Relaxed crystal structures

Al5Si5C6N4 (P3m1), relaxed in r2SCAN:
{"group": "P3m1", "cell": {"a": 3.097, "c": 25.378}, "sites": [["Al", "1a", 0, 0, 0], ["C", "1a", 0, 0, 0.0798], ["Si", "1b", "1/3", "2/3", 0.1027], ["C", "1b", "1/3", "2/3", 0.1786], ["Si", "1c", "2/3", "1/3", 0.2023], ["C", "1c", "2/3", "1/3", 0.2773], ["Si", "1a", 0, 0, 0.3016], ["C", "1a", 0, 0, 0.3761], ["Si", "1b", "1/3", "2/3", 0.4008], ["C", "1b", "1/3", "2/3", 0.475], ["Si", "1c", "2/3", "1/3", 0.5008], ["C", "1c", "2/3", "1/3", 0.5733], ["Al", "1a", 0, 0, 0.6055], ["N", "1a", 0, 0, 0.6799], ["Al", "1c", "2/3", "1/3", 0.7041], ["N", "1c", "2/3", "1/3", 0.7784], ["Al", "1a", 0, 0, 0.8026], ["N", "1a", 0, 0, 0.8769], ["Al", "1c", "2/3", "1/3", 0.9012], ["N", "1c", "2/3", "1/3", 0.9755]]}

Al5Si5C4N6 (P3m1), relaxed in r2SCAN:
{"group": "P3m1", "cell": {"a": 3.084, "c": 24.934}, "sites": [["Si", "1a", 0, 0, 0], ["C", "1a", 0, 0, 0.0733], ["Si", "1b", "1/3", "2/3", 0.0986], ["C", "1b", "1/3", "2/3", 0.1738], ["Si", "1c", "2/3", "1/3", 0.199], ["C", "1c", "2/3", "1/3", 0.2748], ["Si", "1a", 0, 0, 0.2991], ["C", "1a", 0, 0, 0.3758], ["Si", "1b", "1/3", "2/3", 0.3983], ["N", "1b", "1/3", "2/3", 0.4715], ["Al", "1c", "2/3", "1/3", 0.4963], ["N", "1c", "2/3", "1/3", 0.5721], ["Al", "1b", "1/3", "2/3", 0.5968], ["N", "1b", "1/3", "2/3", 0.6726], ["Al", "1c", "2/3", "1/3", 0.6972], ["N", "1c", "2/3", "1/3", 0.773], ["Al", "1b", "1/3", "2/3", 0.7977], ["N", "1b", "1/3", "2/3", 0.8736], ["Al", "1c", "2/3", "1/3", 0.8977], ["N", "1c", "2/3", "1/3", 0.9756]]}

Al4NbCN4 (P3m1), relaxed in r2SCAN:
{"group": "P3m1", "cell": {"a": 3.124, "c": 25.293}, "sites": [["C", "1a", 0, 0, 0], ["Al", "1b", "1/3", "2/3", 0.0331], ["N", "1b", "1/3", "2/3", 0.1081], ["Al", "1c", "2/3", "1/3", 0.1322], ["N", "1c", "2/3", "1/3", 0.2068], ["Al", "1b", "1/3", "2/3", 0.2307], ["N", "1b", "1/3", "2/3", 0.3053], ["Al", "1c", "2/3", "1/3", 0.3292], ["N", "1c", "2/3", "1/3", 0.4038], ["Al", "1b", "1/3", "2/3", 0.4277], ["N", "1b", "1/3", "2/3", 0.5023], ["Al", "1c", "2/3", "1/3", 0.5262], ["N", "1c", "2/3", "1/3", 0.6008], ["Al", "1b", "1/3", "2/3", 0.6247], ["N", "1b", "1/3", "2/3", 0.6993], ["Al", "1c", "2/3", "1/3", 0.7229], ["N", "1c", "2/3", "1/3", 0.797], ["Nb", "1a", 0, 0, 0.8423], ["C", "1b", "1/3", "2/3", 0.8921], ["Nb", "1c", "2/3", "1/3", 0.9414]]}

Al5Si5C5N4 (P3m1), relaxed in r2SCAN:
{"group": "P3m1", "cell": {"a": 3.082, "c": 25.286}, "sites": [["Al", "1a", 0, 0, 0], ["C", "1a", 0, 0, 0.0795], ["Si", "1b", "1/3", "2/3", 0.1031], ["C", "1b", "1/3", "2/3", 0.1793], ["Si", "1c", "2/3", "1/3", 0.2029], ["C", "1c", "2/3", "1/3", 0.279], ["Si", "1a", 0, 0, 0.3025], ["C", "1a", 0, 0, 0.3785], ["Si", "1b", "1/3", "2/3", 0.4023], ["C", "1b", "1/3", "2/3", 0.4788], ["Si", "1a", 0, 0, 0.5022], ["Al", "1a", 0, 0, 0.6016], ["N", "1a", 0, 0, 0.6765], ["Al", "1c", "2/3", "1/3", 0.7013], ["N", "1c", "2/3", "1/3", 0.7752], ["Al", "1a", 0, 0, 0.8009], ["N", "1a", 0, 0, 0.8747], ["Al", "1c", "2/3", "1/3", 0.9004], ["N", "1c", "2/3", "1/3", 0.9742]]}
